Relaxed structures from a DFT study of these cases:
- HfCl4 adsorbed on a full inhibitor layer of (dimethylamino)trimethylsilane (bound by SiMe3(NMe2) → SiC4H12N* + CH3*; 0.9 per nm²) on bare amorphous Al2O3
- the reaction HfCl4 → HfCl3* + Cl* at a full inhibitor layer of (dimethylamino)trimethylsilane (bound by SiMe3(NMe2) → SiC4H12N* + CH3*; 0.9 per nm²) on bare amorphous Al2O3
- the reaction O-[C4H12NSi]* + HfCl4 → O-HfCl3* + [C4H12NSi]Cl* at a full inhibitor layer of (dimethylamino)trimethylsilane (bound by SiMe3(NMe2) → SiC4H12N* + CH3*; 0.9 per nm²) on bare amorphous Al2O3

They can include metastable forms and reference structures, such as a clean host or a free molecule. Learned potentials proposed many of the starting structures, and made any amorphous part.

A slab (Al36C5H21NO57Si), relaxed in r2SCAN+rVV10 with the first 52 atoms held:
121
Lattice="10.3634 0 0 -0.0736 10.699 0 0 0 27.5" pbc="T T F"
H 0.559 4.656 6
H 9.607 0.713 6.199
H 5.632 10.403 6.731
O 0.467 5.129 6.829
O 9.748 10.666 6.761
H 9.216 6.821 7.071
O 5.081 10.394 7.52
H 5.85 3.325 7.611
H 1.074 0.032 7.696
O 8.667 6.339 7.703
O 9.895 2.857 7.856
O 7.309 9.059 7.923
O 7.394 1.112 8.008
O 5.21 2.731 8.013
O 2.407 3.369 8.13
Al 9.449 4.684 8.081
Al 1.776 5.05 8.104
O 2.843 6.349 8.106
Al 8.641 10.293 8.097
O 1.708 0.529 8.281
Al 1.059 2.227 8.485
Al 5.694 1.061 8.626
O 7.882 4.029 8.639
O 9.609 8.793 8.656
Al 8.473 2.212 8.85
Al 5.698 9.097 8.78
Al 8.071 7.672 8.858
O 3.776 9.044 9.201
Al 3.864 3.176 9.336
O 0.419 4.942 9.326
O 9.387 0.712 9.424
Al 3.141 7.388 9.432
O 4.031 1.361 9.509
O 6.329 7.542 9.528
Al 2.936 10.63 9.5
O 5.972 10.427 9.972
Al 6.879 4.149 10.114
O 0.801 2.328 10.245
O 5.134 4.168 10.174
Al 10.305 8.272 10.16
O 1.593 7.613 10.329
O 9.011 7.104 10.36
O 7.605 2.534 10.503
O 2.728 4.054 10.619
Al 0.226 0.58 10.739
O 4.096 6.629 10.674
Al 0.954 4.024 10.781
O 1.936 10.629 10.955
O 7.274 5.504 11.122
Al 5.875 6.843 11.183
O 9.971 9.604 11.252
Al 4.009 4.947 11.604
Al 5.886 10.099 11.685
Al 8.892 6.116 11.798
Al 8.12 1.825 12.005
Al 1.899 7.189 12.049
O 10.09 4.651 12.063
O 6.281 8.392 12.119
O 9.823 1.406 12.173
O 7.312 0.318 12.382
O 0.174 7.308 12.522
O 2.458 5.606 12.628
O 4.406 10.551 12.584
O 4.531 3.467 12.731
O 5.183 5.972 12.66
Al 2.522 10.395 12.677
O 2.641 8.506 12.943
Al 10.14 8.985 12.9
O 2.263 1.44 13.321
O 8.094 6.563 13.315
O 7.536 2.688 13.467
O 0.848 10.199 13.537
Al 0.414 1.212 13.717
Al 7.112 8.136 13.696
O 8.644 9.039 13.784
Al 3.453 2.572 13.862
Al 5.894 3.21 13.872
Al 10.199 4.447 13.859
Al 7.875 10.589 14.018
O 0.138 2.837 14.386
Al 2.485 5.369 14.388
Al 5.111 6.129 14.376
Al 4.855 10.695 14.363
O 4.97 1.781 14.555
O 6.395 9.869 14.567
O 9.153 0.88 14.716
O 6.096 4.692 14.85
O 0.798 5.578 14.82
Al 7.619 5.779 14.84
Al 2.748 8.4 14.755
O 2.988 3.851 14.906
O 8.766 4.473 14.867
O 3.526 6.704 14.945
Al 8.708 2.63 15.016
O 6.372 7.169 14.985
O 3.568 9.855 15.103
O 1.23 8.192 15.559
Al 0.213 6.891 15.786
O 8.77 6.819 15.997
C 7.792 2.444 16.763
H 7.286 1.479 16.866
H 7.047 3.217 16.971
H 9.364 9.501 17.281
H 9.903 4.582 17.376
H 8.531 2.475 17.577
Si 8.737 7.155 17.618
H 7.639 9.301 17.563
H 1.239 4.801 17.803
N 0.102 6.592 17.776
C 8.629 8.971 17.894
C 0.222 5.131 18.027
H 6.505 6.444 18.236
H 7.602 5.06 18.294
H 2.066 7.015 18.406
H 0.99 8.409 18.369
C 7.509 6.123 18.526
C 1.048 7.351 18.614
H 8.757 9.271 18.936
H -0.01 4.895 19.07
H 7.597 6.25 19.607
H 0.837 7.199 19.677

A slab (Al36C5Cl4H21HfNO57Si), relaxed in r2SCAN+rVV10 with the first 52 atoms held:
126
Lattice="10.3634 0 0 -0.0736 10.699 0 0 0 27.5" pbc="T T F"
H 0.559 4.656 6
H 9.607 0.713 6.199
H 5.632 10.403 6.731
O 0.467 5.129 6.829
O 9.748 10.666 6.761
H 9.216 6.821 7.071
O 5.081 10.394 7.52
H 5.85 3.325 7.611
H 1.074 0.032 7.696
O 8.667 6.339 7.703
O 9.895 2.857 7.856
O 7.309 9.059 7.923
O 7.394 1.112 8.008
O 5.21 2.731 8.013
O 2.407 3.369 8.13
Al 9.449 4.684 8.081
Al 1.776 5.05 8.104
O 2.843 6.349 8.106
Al 8.641 10.293 8.097
O 1.708 0.529 8.281
Al 1.059 2.227 8.485
Al 5.694 1.061 8.626
O 7.882 4.029 8.639
O 9.609 8.793 8.656
Al 8.473 2.212 8.85
Al 5.698 9.097 8.78
Al 8.071 7.672 8.858
O 3.776 9.044 9.201
Al 3.864 3.176 9.336
O 0.419 4.942 9.326
O 9.387 0.712 9.424
Al 3.141 7.388 9.432
O 4.031 1.361 9.509
O 6.329 7.542 9.528
Al 2.936 10.63 9.5
O 5.972 10.427 9.972
Al 6.879 4.149 10.114
O 0.801 2.328 10.245
O 5.134 4.168 10.174
Al 10.305 8.272 10.16
O 1.593 7.613 10.329
O 9.011 7.104 10.36
O 7.605 2.534 10.503
O 2.728 4.054 10.619
Al 0.226 0.58 10.739
O 4.096 6.629 10.674
Al 0.954 4.024 10.781
O 1.936 10.629 10.955
O 7.274 5.504 11.122
Al 5.875 6.843 11.183
O 9.971 9.604 11.252
Al 4.009 4.947 11.604
Al 5.89 10.138 11.692
Al 8.953 6.046 11.755
Al 8.101 1.845 12.043
Al 1.893 7.208 12.048
O 6.353 8.419 12.042
O 9.805 1.423 12.146
O 10.122 4.643 12.084
O 7.246 0.349 12.517
O 0.157 7.324 12.482
O 2.465 5.645 12.65
O 5.209 6.046 12.663
Al 2.546 10.447 12.689
O 4.461 10.556 12.658
O 4.555 3.543 12.756
O 2.619 8.555 12.907
Al 10.198 9.005 12.926
O 2.291 1.507 13.294
O 8.178 6.391 13.326
O 7.545 2.795 13.445
Al 7.342 7.92 13.38
O 0.864 10.271 13.517
Al 0.419 1.277 13.687
O 8.615 9.047 13.735
Al 3.45 2.66 13.875
Al 5.918 3.304 13.913
Al 10.19 4.515 13.936
Al 7.87 10.591 14.117
O 0.148 2.884 14.376
Al 2.423 5.471 14.433
Al 5.105 6.219 14.368
Al 4.936 0.083 14.468
O 9.178 0.925 14.645
O 4.963 1.867 14.572
Al 2.671 8.465 14.726
O 6.124 4.833 14.847
O 6.388 7.41 14.799
O 2.974 3.948 14.903
O 0.738 5.689 14.89
O 3.527 6.804 14.926
Al 8.693 2.639 15.034
O 8.796 4.466 15.013
Al 7.7 5.793 15.02
O 6.445 10.037 14.994
O 3.537 9.898 15.073
O 1.1 8.237 15.385
Al 0.071 7.012 15.957
O 8.65 7.025 15.991
H 6.873 1.494 16.526
Hf 6.989 8.503 16.525
C 7.565 2.336 16.623
H 6.971 3.197 16.945
H 2.702 6.119 16.982
Cl 8.861 9.791 17.172
H 1.622 4.737 17.282
H 8.928 4.622 17.428
H 8.205 2.059 17.466
Cl 6.167 6.433 17.563
H 2.195 8.282 17.638
C 1.97 5.695 17.669
N 0.829 6.662 17.829
Cl 5.456 9.613 17.938
C 1.421 7.951 18.327
H 9.953 3.61 18.45
C 9.281 4.472 18.447
H 0.651 8.715 18.383
H 2.482 5.549 18.621
H 8.411 4.219 19.057
Si 10.128 5.95 19.131
H 1.87 7.8 19.311
Cl 8.812 7.416 19.698
H 1.408 4.668 20.478
C 0.764 5.534 20.637
H 1.37 6.36 21.008
H 0.052 5.274 21.425
